Relaxed surfaces of Rb2Mg7Mo12O32 (P3m1)

Miller indices refer to the conventional cell with roughly a = 5.8 Å, c = 21.9 Å. A slab's termination, or an adsorbate's site, needn't be the most stable one. Unless it was free, the lattice is the bulk crystal's, which may come from another functional.

A (10-12) slab (21 Mg, 36 Mo, 96 O and 6 Rb atoms), relaxed in r2SCAN with the first 79 atoms held:
159
Lattice="5.7875 0 0 0 24.1137 0 0 0 31.3762" pbc="T T F"
Mg 2.894 23.007 12.293
O 0 15.136 12.529
O 2.894 15.441 12.509
Mo 1.627 13.798 12.561
Mo 4.161 13.798 12.561
Mg 0 4.069 12.821
O 2.894 12.369 12.881
O 0 12.527 13.014
Mo 0 0.528 13.28
O 1.497 7.24 13.321
O 4.291 7.24 13.321
Mg 2.894 17.198 13.311
Mo 2.894 5.892 13.428
Rb 2.894 9.665 13.542
O 1.452 20.232 13.783
O 4.336 20.232 13.783
O 1.553 4.372 13.946
O 4.234 4.372 13.946
Mo 0 18.928 13.873
O 0 22.749 14.012
Mg 2.894 2.803 14.079
O 2.894 22.919 14.234
O 1.457 1.31 14.309
O 4.33 1.31 14.309
O 1.32 17.405 14.405
O 4.467 17.405 14.405
Mg 0 15.758 14.49
O 1.321 14.185 14.61
O 4.466 14.185 14.61
Rb 0 8.722 14.948
Mo 0 12.626 15.124
Mg 2.894 21.03 15.063
O 1.399 11.293 15.235
O 4.388 11.293 15.235
Mo 1.258 23.736 15.262
Mo 4.529 23.736 15.262
O 2.894 6 15.541
O 0 6.162 15.678
Mg 2.894 14.327 15.673
Mo 1.268 4.721 15.988
Mo 4.519 4.721 15.988
O 0 19.099 16.017
O 0 3.125 16.064
O 2.894 3.407 16.058
O 2.894 19.193 16.054
O 1.561 21.959 16.334
O 4.226 21.959 16.334
Mo 1.628 17.756 16.437
Mo 4.16 17.756 16.437
O 2.894 0.168 16.549
O 2.894 16.126 16.495
O 0 16.454 16.485
O 0 0.261 16.604
Mg 0 20.923 16.851
Mo 1.267 11.714 17.12
Mo 4.521 11.714 17.12
O 2.894 13.052 17.087
O 0 13.358 17.067
Mg 2.894 1.986 17.38
O 0 10.286 17.439
O 2.894 10.444 17.572
Mo 2.894 22.559 17.838
O 1.397 5.156 17.879
O 4.39 5.156 17.879
Mg 0 15.114 17.87
Mo 0 3.808 17.986
Rb 0 7.581 18.101
O 1.442 18.148 18.341
O 4.346 18.148 18.341
Mo 2.894 16.844 18.431
O 1.341 2.288 18.504
O 4.447 2.288 18.504
Mg 0 0.719 18.638
O 2.894 20.666 18.57
O 0 20.835 18.793
O 1.437 23.34 18.868
O 4.351 23.34 18.868
O 1.573 15.321 18.963
O 4.214 15.321 18.963
O 0 14.802 7.793
O 0 17.869 7.919
O 2.894 17.453 7.978
Mo 1.229 16.265 8.189
Mo 4.558 16.265 8.189
O 2.894 14.861 8.452
Rb 0 12.427 8.582
Mg 0 19.666 8.75
O 1.375 22.11 8.999
O 4.412 22.11 8.999
O 2.894 1.251 9.289
Mo 2.894 21.347 9.476
O 0 0.989 9.719
Mg 2.894 18.085 9.897
O 1.542 19.573 9.924
O 4.246 19.573 9.924
O 1.597 16.344 10.118
O 4.191 16.344 10.118
Mg 0 23.084 10.132
Rb 2.894 10.847 10.476
O 1.503 13.363 10.64
O 4.284 13.363 10.64
Mo 2.894 14.744 10.555
Mo 1.695 1.512 10.798
Mo 4.092 1.512 10.798
O 2.894 8.056 10.808
O 0 7.992 11.1
Mg 0 16.469 11.158
O 0 5.492 11.387
O 2.894 5.212 11.474
Mo 1.56 6.778 11.525
Mo 4.228 6.778 11.525
O 2.894 21.18 11.544
O 0 21.312 11.508
O 1.305 23.978 11.748
O 4.483 23.978 11.748
O 0 18.234 11.934
O 2.894 18.547 11.945
Mo 1.259 19.855 11.877
Mo 4.529 19.855 11.877
O 0 2.243 11.992
O 2.894 2.439 12.048
O 1.545 12.056 19.158
O 4.242 12.056 19.158
Mg 2.894 13.583 19.2
Mo 2.894 10.293 19.519
Mg 0 18.901 19.685
Mo 1.632 21.64 19.802
Mo 4.155 21.64 19.802
Rb 2.894 6.59 20.053
O 1.509 9.404 20.061
O 4.278 9.404 20.061
O 0 3.877 20.153
Mg 0 12.253 20.275
O 2.894 4.067 20.394
Mo 1.631 2.614 20.529
Mo 4.157 2.614 20.529
O 2.894 0.922 20.557
O 0 1.262 20.564
O 2.894 16.999 20.574
O 0 17.121 20.818
Mo 1.218 15.565 20.89
Mo 4.57 15.565 20.89
O 1.327 19.914 20.889
O 4.461 19.914 20.889
O 2.894 14.382 21.112
Mg 2.894 18.86 21.087
O 0 22.251 21.101
O 2.894 22.261 21.143
O 0 13.97 21.184
Mg 0 0.003 22.055
Mo 2.894 1.268 22.427
O 1.473 2.591 22.445
O 4.315 2.591 22.445
Mo 0 20.807 22.462
O 1.641 24.075 23.043
O 4.146 24.075 23.043
Mg 2.894 22.496 23.156
O 1.44 21.067 23.422
O 4.348 21.067 23.422

A (10-12) slab (35 Mg, 60 Mo, 160 O and 10 Rb atoms), relaxed in r2SCAN with the first 80 atoms held:
265
Lattice="5.7875 0 0 0 24.1137 0 0 0 40.4932" pbc="T T F"
Mg 0 20.923 16.851
Mo 1.267 11.714 17.12
Mo 4.521 11.714 17.12
O 2.894 13.052 17.087
O 0 13.358 17.067
Mg 2.894 1.986 17.38
O 0 10.286 17.439
O 2.894 10.444 17.572
Mo 2.894 22.559 17.838
O 1.397 5.156 17.879
O 4.39 5.156 17.879
Mg 0 15.114 17.87
Mo 0 3.808 17.986
Rb 0 7.581 18.101
O 1.442 18.148 18.341
O 4.346 18.148 18.341
Mo 2.894 16.844 18.431
O 1.341 2.288 18.504
O 4.447 2.288 18.504
Mg 0 0.719 18.638
O 2.894 20.666 18.57
O 0 20.835 18.793
O 1.437 23.34 18.868
O 4.351 23.34 18.868
Mg 2.894 13.675 19.049
O 1.573 15.321 18.963
O 4.214 15.321 18.963
O 1.573 12.101 19.168
O 4.215 12.101 19.168
Rb 2.894 6.639 19.507
Mg 0 18.946 19.621
Mo 2.894 10.543 19.683
O 1.494 9.21 19.794
O 4.293 9.21 19.794
Mo 1.636 21.653 19.82
Mo 4.152 21.653 19.82
O 0 3.916 20.099
O 2.894 4.079 20.237
Mg 0 12.243 20.231
Mo 1.625 2.638 20.547
Mo 4.162 2.638 20.547
O 2.894 1.041 20.622
O 0 1.323 20.616
O 2.894 17.015 20.576
O 0 17.11 20.613
O 1.333 19.876 20.892
O 4.455 19.876 20.892
O 2.894 14.37 21.043
Mo 1.266 15.673 20.995
Mo 4.521 15.673 20.995
O 0 14.043 21.054
O 0 22.198 21.108
O 2.894 22.291 21.163
Mg 2.894 18.84 21.41
O 0 10.969 21.646
O 2.894 11.274 21.626
Mo 1.627 9.631 21.678
Mo 4.161 9.631 21.678
Mg 0 24.016 21.938
O 2.894 8.202 21.998
O 0 8.36 22.131
O 1.497 3.073 22.438
O 4.291 3.073 22.438
Mg 2.894 13.031 22.428
Mo 0 20.475 22.397
Mo 2.894 1.725 22.545
Rb 2.894 5.498 22.659
O 1.452 16.065 22.9
O 4.336 16.065 22.9
Mo 0 14.761 22.99
O 1.553 0.205 23.063
O 4.234 0.205 23.063
O 0 18.582 23.129
Mg 2.894 22.749 23.196
O 2.894 18.752 23.351
O 1.457 21.256 23.426
O 4.33 21.256 23.426
O 1.32 13.238 23.522
O 4.467 13.238 23.522
Mg 0 11.591 23.607
O 0 14.966 7.687
O 2.894 17.589 7.989
O 0 18.022 7.959
Mo 1.225 16.406 8.164
Mo 4.562 16.406 8.164
O 2.894 14.981 8.385
Rb 0 12.564 8.451
Mg 0 19.919 8.809
O 1.331 21.878 8.923
O 4.456 21.878 8.923
O 2.894 1.051 9.295
Mo 2.894 21.243 9.511
O 0 0.849 9.705
Mg 2.894 18.084 9.952
O 1.537 19.543 10.002
O 4.25 19.543 10.002
O 1.594 16.392 10.092
O 4.194 16.392 10.092
Mg 0 22.969 10.103
Rb 2.894 10.776 10.439
O 1.5 13.406 10.548
O 4.287 13.406 10.548
Mo 2.894 14.776 10.485
Mo 1.698 1.405 10.786
Mo 4.089 1.405 10.786
O 2.894 8.021 10.784
Mg 0 16.505 11.135
O 0 8.054 11.162
O 2.894 5.292 11.42
O 0 5.541 11.429
O 0 21.289 11.532
Mo 1.544 6.835 11.594
Mo 4.243 6.835 11.594
O 2.894 21.137 11.586
O 1.315 23.896 11.754
O 4.472 23.896 11.754
O 0 2.181 11.941
Mo 1.26 19.836 11.943
Mo 4.527 19.836 11.943
O 2.894 2.415 11.982
O 0 18.222 12.01
O 2.894 18.539 12.009
Mg 2.894 22.916 12.345
O 2.894 15.44 12.442
Mo 1.626 13.8 12.481
Mo 4.162 13.8 12.481
O 0 15.131 12.461
Mg 0 4.028 12.738
O 2.894 12.344 12.736
O 0 12.528 12.958
Mo 0 0.484 13.281
Mg 2.894 17.171 13.335
Mo 2.894 5.851 13.437
O 1.526 7.374 13.355
O 4.261 7.374 13.355
Rb 2.894 9.755 13.611
O 1.537 4.372 13.893
O 4.251 4.372 13.893
Mo 0 18.931 13.937
O 1.446 20.228 13.865
O 4.342 20.228 13.865
Mg 2.894 2.809 14.042
O 0 22.724 14.041
O 1.467 1.276 14.262
O 4.32 1.276 14.262
O 2.894 22.909 14.262
O 1.319 17.375 14.416
O 4.469 17.375 14.416
O 1.334 14.163 14.546
O 4.454 14.163 14.546
Mg 0 15.752 14.469
Rb 0 8.743 15.033
Mo 0 12.634 15.104
Mg 2.894 20.996 15.098
O 1.397 11.296 15.231
O 4.391 11.296 15.231
Mo 1.259 23.724 15.276
Mo 4.529 23.724 15.276
O 2.894 5.983 15.522
O 0 6.154 15.663
Mg 2.894 14.319 15.65
O 2.894 3.383 16.016
Mo 1.261 4.707 15.994
Mo 4.527 4.707 15.994
O 0 3.11 16.065
O 0 19.084 16.063
O 2.894 19.182 16.076
O 1.556 21.97 16.341
O 4.231 21.97 16.341
Mo 1.629 17.735 16.445
Mo 4.158 17.735 16.445
O 2.894 0.171 16.542
O 2.894 16.102 16.499
O 0 16.429 16.478
O 0 0.275 16.602
O 1.322 10.004 23.726
O 4.465 10.004 23.726
Rb 0 4.532 24.07
Mo 0 8.447 24.221
Mg 2.894 16.834 24.154
O 1.396 7.125 24.331
O 4.391 7.125 24.331
Mo 1.259 19.565 24.369
Mo 4.528 19.565 24.369
O 2.894 1.833 24.673
Mg 2.894 10.134 24.803
O 0 2.019 24.855
Mo 1.269 0.571 25.131
Mo 4.519 0.571 25.131
O 0 14.912 25.132
O 2.894 15.026 25.18
O 0 23.083 25.217
O 2.894 23.359 25.191
O 1.557 17.78 25.421
O 4.231 17.78 25.421
Mo 1.631 13.573 25.549
Mo 4.156 13.573 25.549
O 2.894 11.944 25.567
O 0 12.267 25.585
O 2.894 20.103 25.66
O 0 20.201 25.714
Mg 0 16.724 25.917
Mo 1.254 7.532 26.227
Mo 4.533 7.532 26.227
O 2.894 8.83 26.205
O 0 9.164 26.171
O 0 6.086 26.517
Mg 2.894 21.919 26.473
O 2.894 6.184 26.598
Mg 0 10.922 26.948
Mo 2.894 18.353 26.901
O 1.405 0.997 27.049
O 4.383 0.997 27.049
Mo 0 23.782 27.113
Rb 0 3.42 27.373
Mo 2.894 12.616 27.519
O 1.439 13.929 27.477
O 4.349 13.929 27.477
O 2.894 16.441 27.608
O 1.354 22.198 27.647
O 4.433 22.198 27.647
Mg 0 20.601 27.727
O 0 16.62 27.856
O 1.441 19.122 27.942
O 4.346 19.122 27.942
O 1.602 11.058 27.979
O 4.185 11.058 27.979
O 1.557 7.819 28.265
O 4.231 7.819 28.265
Mg 2.894 9.357 28.269
Mo 2.894 6.07 28.543
Mg 0 14.678 28.767
Mo 1.633 17.414 28.858
Mo 4.154 17.414 28.858
O 1.517 5.198 29.135
O 4.271 5.198 29.135
Rb 2.894 2.374 29.164
O 0 23.783 29.302
Mg 0 8.004 29.366
O 2.894 12.745 29.648
Mo 1.631 22.514 29.625
Mo 4.156 22.514 29.625
O 2.894 23.974 29.569
O 2.894 20.804 29.655
O 0 21.154 29.662
Mo 1.218 11.316 29.921
Mo 4.57 11.316 29.921
O 0 12.872 29.867
O 1.326 15.684 29.957
O 4.461 15.684 29.957
Mg 2.894 14.624 30.101
O 0 9.729 30.243
O 2.894 10.14 30.167
O 0 18.023 30.173
O 2.894 18.023 30.207
Mg 0 19.886 31.145
Mo 0 16.569 31.515
Mo 2.894 21.106 31.519
O 1.47 22.399 31.558
O 4.318 22.399 31.558
O 1.645 19.801 32.133
O 4.142 19.801 32.133
Mg 2.894 18.215 32.225
O 1.435 16.805 32.488
O 4.352 16.805 32.488

A (20-23) slab (35 Mg, 60 Mo, 160 O and 10 Rb atoms), relaxed in r2SCAN with the first 125 atoms held:
265
Lattice="5.7875 0 0 2.8937 46.3685 0 0 0 30.0782" pbc="T T F"
Mo 2.894 46.189 12.131
Mo 1.628 22.904 12.427
Mo 4.16 22.904 12.427
Mg 5.787 26.096 12.528
Mg 2.894 31.299 12.545
O 2.894 21.288 12.646
O 5.787 21.613 12.603
O 2.894 11.116 12.691
O 4.39 34.504 12.73
O 7.185 34.504 12.73
Rb 5.787 36.939 12.713
O 5.787 11.291 12.812
O 4.214 44.726 12.81
O 7.361 44.726 12.81
Mo 1.258 4.742 13.04
Mo 4.529 4.742 13.04
Mo 5.787 33.173 12.97
Mg 2.894 2.03 13.109
Mg 2.894 43.096 13.057
Mo 1.268 9.888 13.262
Mo 4.519 9.888 13.262
Mo 2.894 27.821 13.349
O 4.215 41.541 13.33
O 7.36 41.541 13.33
O 5.787 8.306 13.494
O 2.894 8.587 13.46
O 2.894 18.286 13.537
O 5.787 18.589 13.487
O 4.447 31.711 13.635
O 7.128 31.711 13.635
Mo 1.267 16.958 13.701
Mo 4.521 16.958 13.701
Mg 5.787 30.162 13.922
Mo 2.894 40.041 13.996
Mg 5.787 20.416 14.113
O 5.787 0.201 14.248
O 5.787 15.568 14.159
Rb 2.894 36.139 14.204
O 4.293 38.726 14.237
O 7.282 38.726 14.237
O 2.894 0.3 14.276
O 1.561 3.08 14.282
O 4.226 3.08 14.282
O 2.894 5.412 14.268
O 5.787 5.51 14.314
O 2.894 15.739 14.276
O 4.346 23.481 14.284
O 7.229 23.481 14.284
O 2.894 26.009 14.264
O 4.351 28.7 14.297
O 7.224 28.7 14.297
Mg 5.787 41.787 14.375
Mo 2.894 22.193 14.501
O 5.787 26.2 14.469
Mo 4.521 45.275 14.798
Mo 7.054 45.275 14.798
Mg 5.787 2.099 14.899
Mg 2.894 7.302 14.916
O 5.787 43.659 15.016
O 2.894 43.984 14.973
O 1.397 10.507 15.101
O 4.39 10.507 15.101
Rb 5.787 12.942 15.083
O 5.787 33.488 15.062
O 1.573 20.729 15.181
O 4.214 20.729 15.181
O 2.894 33.663 15.183
Mo 5.787 9.176 15.34
Mg 2.894 19.099 15.428
Mo 4.152 27.114 15.411
Mo 7.423 27.114 15.411
Mg 5.787 24.401 15.479
Mo 4.162 32.26 15.633
Mo 7.413 32.26 15.633
Mo 2.894 3.824 15.72
O 1.573 17.545 15.701
O 4.215 17.545 15.701
O 5.787 30.958 15.831
O 2.894 30.678 15.865
O 5.787 40.658 15.907
O 2.894 40.96 15.857
O 1.341 7.714 16.005
O 4.447 7.714 16.005
Mo 4.161 39.33 16.072
Mo 7.414 39.33 16.072
Mg 5.787 6.166 16.293
Mo 2.894 16.044 16.366
O 2.894 37.94 16.53
Mg 2.894 42.787 16.484
O 2.894 2.012 16.635
Rb 2.894 12.142 16.575
O 1.494 14.729 16.608
O 4.293 14.729 16.608
O 2.894 22.573 16.619
O 5.787 22.671 16.646
O 5.787 27.784 16.639
O 5.787 38.11 16.646
O 1.437 4.703 16.668
O 4.351 4.703 16.668
Mg 5.787 17.79 16.745
O 4.455 25.451 16.652
O 7.12 25.451 16.652
O 2.894 27.881 16.685
O 4.336 45.853 16.654
O 7.239 45.853 16.654
O 5.787 2.203 16.84
Mo 5.787 44.564 16.872
Mo 4.521 21.278 17.168
Mo 7.054 21.278 17.168
O 2.894 19.987 17.344
Mg 2.894 24.471 17.269
Mg 5.787 29.674 17.287
O 5.787 9.491 17.433
O 5.787 19.662 17.387
O 4.291 32.878 17.472
O 7.284 32.878 17.472
Rb 2.894 35.313 17.454
O 2.894 9.666 17.553
O 4.467 43.1 17.551
O 7.108 43.1 17.551
Mo 2.894 31.547 17.711
Mg 5.787 0.404 17.85
Mo 1.636 3.117 17.782
Mo 4.152 3.117 17.782
Mg 5.787 41.471 17.798
O 2.894 12.474 7.596
O 5.787 12.607 8.045
Mo 1.545 11.478 8.565
Mo 4.243 11.478 8.565
O 2.894 20.503 8.648
O 2.894 9.927 8.661
O 5.787 10.223 8.695
O 5.787 20.101 8.766
O 2.894 17.446 8.973
Mo 1.667 18.943 9.132
Mo 4.121 18.943 9.132
Mg 2.894 22.351 9.323
O 5.787 28.163 9.31
O 4.282 24.911 9.36
O 7.293 24.911 9.36
Rb 2.894 14.864 9.488
O 5.787 17.616 9.515
O 2.894 27.936 9.766
Mo 5.787 24.17 9.894
O 5.787 34.771 10.016
O 1.427 12.18 10.323
O 4.36 12.18 10.323
Mg 2.894 25.963 10.386
Mo 2.894 10.759 10.545
O 4.432 22.44 10.496
O 7.143 22.44 10.496
O 2.894 34.936 10.544
Mg 5.787 20.96 10.601
Mg 5.787 10.501 10.736
Mo 4.587 28.555 10.786
Mo 6.988 28.555 10.786
O 1.296 19.273 11.021
O 4.491 19.273 11.021
O 2.894 32.501 10.963
Mo 4.431 33.807 10.993
Mo 7.144 33.807 10.993
O 5.787 42.698 10.99
Mo 5.787 5.485 11.091
O 5.787 32.266 11.089
O 2.894 42.293 11.114
O 1.535 9.378 11.228
O 4.253 9.378 11.228
O 5.787 39.611 11.432
Mo 4.561 41.123 11.452
Mo 7.014 41.123 11.452
Mg 2.894 7.857 11.619
Mo 5.787 17.705 11.617
Mg 5.787 44.522 11.692
O 1.457 0.747 11.784
O 4.331 0.747 11.784
O 5.787 3.662 11.802
O 1.543 6.331 11.765
O 4.244 6.331 11.765
Rb 5.787 13.955 11.804
O 1.413 16.4 11.824
O 4.374 16.4 11.824
O 2.894 24.312 11.914
O 4.201 27.003 11.88
O 7.374 27.003 11.88
O 2.894 29.403 11.893
O 5.787 29.599 11.939
O 2.894 39.845 11.887
Mg 2.894 19.463 12.043
O 5.787 24.197 11.964
O 2.894 3.879 12.19
Mo 1.621 8.272 18.007
Mo 4.166 8.272 18.007
O 4.435 39.986 17.975
O 7.14 39.986 17.975
O 2.894 6.66 18.136
Mo 5.787 26.262 18.118
O 5.787 6.957 18.197
O 2.894 16.957 18.215
O 5.787 16.629 18.272
O 4.203 30.184 18.403
O 7.372 30.184 18.403
Mo 1.637 15.344 18.454
Mo 4.15 15.344 18.454
Mg 2.894 28.616 18.569
Mo 5.787 38.509 18.711
Mg 2.894 18.778 18.813
O 2.894 13.94 18.913
O 4.344 27.155 18.943
O 7.23 27.155 18.943
O 1.332 1.513 19.024
O 4.455 1.513 19.024
O 5.787 3.845 18.974
O 2.894 3.921 19.026
O 5.787 14.048 19.005
O 5.787 44.894 19
O 1.399 21.916 19.067
O 4.389 21.916 19.067
O 5.787 24.487 19.072
Mo 5.787 20.515 19.206
O 2.894 24.705 19.182
O 2.894 45.013 19.245
Mg 2.894 0.445 19.276
Mg 2.894 39.773 19.289
Mo 4.105 43.457 19.441
Mo 7.47 43.457 19.441
Mg 5.787 5.72 19.69
Rb 5.787 31.967 19.742
O 4.359 38.226 19.699
O 7.216 38.226 19.699
O 5.787 42.322 19.749
O 1.308 19.028 19.829
O 4.479 19.028 19.829
O 1.516 8.764 19.918
O 4.272 8.764 19.918
O 2.894 41.894 19.86
Mo 2.894 7.35 19.963
Rb 2.894 11.331 20.217
Mg 5.787 17.419 20.293
Mg 2.894 22.901 20.306
Mo 4.472 25.578 20.317
Mo 7.103 25.578 20.317
O 1.336 15.903 20.438
O 4.452 15.903 20.438
Mo 5.787 2.591 20.526
Mg 5.787 22.882 20.606
O 1.595 6.043 20.751
O 4.193 6.043 20.751
Mg 2.894 4.491 20.946
Mo 5.787 14.227 20.949
O 2.894 26.363 21.111
O 4.323 23.942 21.224
O 7.252 23.942 21.224
O 5.787 20.919 21.25
O 1.441 3.051 21.409
O 4.346 3.051 21.409
O 2.894 21.089 21.448
O 5.787 26.438 21.447
Mg 2.894 16.177 21.536
O 1.388 13.529 21.703
O 4.4 13.529 21.703
Mo 1.676 19.567 21.706
Mo 4.112 19.567 21.706
Rb 5.787 7.975 22.061
O 5.787 18.428 22.101
O 2.894 18.01 22.205

A (10-13) slab (21 Mg, 36 Mo, 96 O and 6 Rb atoms), relaxed in r2SCAN with the first 56 atoms held:
159
Lattice="5.7875 0 0 2.8937 26.5909 0 0 0 29.964" pbc="T T F"
Rb 2.894 6.56 12.342
O 4.455 21.028 13.066
O 7.12 21.028 13.066
Mg 2.894 14.021 13.406
Mg 2.894 19.919 13.398
Rb 5.787 5.39 13.565
O 2.894 2.607 13.682
O 5.787 23.279 13.676
O 2.894 23.361 13.746
O 2.894 26.275 13.704
O 5.787 26.554 13.747
O 5.787 2.743 13.845
Mo 1.268 1.271 13.904
Mo 4.519 1.271 13.904
O 1.321 10.83 14.168
O 4.466 10.83 14.168
O 1.399 7.874 14.289
O 4.388 7.874 14.289
Mg 5.787 12.401 14.32
Mo 5.787 15.629 14.255
Mo 5.787 9.206 14.408
O 4.336 16.929 14.39
O 7.239 16.929 14.39
O 4.467 14.037 14.518
O 7.108 14.037 14.518
Mo 5.787 21.361 14.65
Mg 5.787 24.928 14.806
O 5.787 19.37 15.047
Mg 2.894 10.788 15.24
O 2.894 19.499 15.296
Mo 5.787 0.028 15.716
O 1.397 1.375 15.841
O 4.39 1.375 15.841
Mg 2.894 17.496 15.788
O 4.33 21.954 15.799
O 7.245 21.954 15.799
Mg 2.894 23.464 15.828
O 4.234 25.033 15.966
O 7.341 25.033 15.966
Mo 1.267 7.966 16.218
Mo 4.521 7.966 16.218
O 5.787 6.504 16.288
O 2.894 6.637 16.445
O 2.894 9.29 16.415
O 5.787 9.594 16.447
O 2.894 12.42 16.359
O 5.787 12.744 16.404
O 5.787 15.43 16.397
O 2.894 15.517 16.45
Mo 4.529 20.128 16.448
Mo 7.046 20.128 16.448
Rb 5.787 3.726 16.475
Mo 1.628 14.035 16.58
Mo 4.16 14.035 16.58
O 4.226 18.194 17.199
O 7.349 18.194 17.199
O 5.787 12.634 7.527
Rb 5.787 10.154 7.902
O 2.894 12.576 8.19
Mo 4.558 14 8.184
Mo 7.017 14 8.184
O 2.894 15.208 8.184
O 5.787 15.627 8.203
O 2.894 5.369 9.316
Mg 5.787 17.253 9.345
O 2.894 2.528 9.52
O 5.787 2.815 9.528
Rb 2.894 8.195 9.499
O 2.894 25.895 9.589
O 5.787 5.327 9.681
Mo 1.547 4.05 9.898
Mo 4.241 4.05 9.898
O 1.501 10.721 10.086
O 4.286 10.721 10.086
O 1.596 13.738 10.094
O 4.191 13.738 10.094
O 4.415 19.606 10.075
O 7.16 19.606 10.075
Mo 2.894 12.084 10.244
Mg 2.894 15.483 10.19
Mo 2.894 18.764 10.354
Mg 5.787 1.061 10.498
O 4.247 16.934 10.475
O 7.328 16.934 10.475
Mo 2.894 24.391 10.676
O 2.894 22.367 10.813
Mg 5.787 13.681 11.141
O 5.787 22.412 11.218
Mg 5.787 20.373 11.466
Mo 2.894 2.799 11.563
O 1.522 4.297 11.727
O 4.266 4.297 11.727
O 4.364 24.873 11.724
O 7.211 24.873 11.724
O 1.538 1.255 11.765
O 4.25 1.255 11.765
Mg 5.787 26.309 11.804
O 2.894 9.322 12.065
Mo 1.627 10.804 12.056
Mo 4.161 10.804 12.056
O 5.787 12.122 12.244
O 5.787 15.272 12.228
O 5.787 9.476 12.29
O 2.894 12.43 12.283
O 2.894 15.58 12.29
O 2.894 18.24 12.345
Mo 4.179 22.949 12.311
Mo 7.396 22.949 12.311
Mo 4.528 16.88 12.45
Mo 7.047 16.88 12.45
O 5.787 18.37 12.352
Mg 5.787 11.185 17.519
Mg 5.787 17.078 17.517
O 2.894 20.455 17.832
O 5.787 23.359 17.783
O 2.894 23.695 17.834
O 5.787 20.514 17.875
O 2.894 26.346 17.854
Mo 4.521 25.041 18.012
Mo 7.054 25.041 18.012
O 5.787 26.497 18.081
Rb 2.894 2.44 18.264
Mo 2.894 6.152 18.335
O 1.547 7.932 18.273
O 4.24 7.932 18.273
Mo 2.894 12.765 18.372
Mg 2.894 9.426 18.533
O 4.357 14.054 18.537
O 7.218 14.054 18.537
O 1.604 11.151 18.556
O 4.183 11.151 18.556
O 1.505 5.195 18.743
O 4.282 5.195 18.743
Mo 2.894 18.542 18.782
Mg 2.894 22.104 19.006
O 2.894 16.507 19.083
Mg 5.787 7.872 19.4
O 5.787 16.655 19.406
Mo 5.787 23.408 19.676
Mg 5.787 20.484 19.873
O 4.374 24.742 19.888
O 7.201 24.742 19.888
Mg 5.787 14.591 20.002
O 4.346 19.061 19.971
O 7.229 19.061 19.971
O 4.522 22.056 20.05
O 7.053 22.056 20.05
O 2.894 9.848 20.545
Mo 1.217 11.046 20.507
Mo 4.571 11.046 20.507
O 2.894 12.489 20.486
Mo 4.101 17.141 20.54
Mo 7.474 17.141 20.54
O 5.787 9.429 20.565
O 5.787 12.587 20.731
O 4.393 15.369 21.219
O 7.182 15.369 21.219
Mg 2.894 14.244 21.261
O 2.894 17.631 21.936
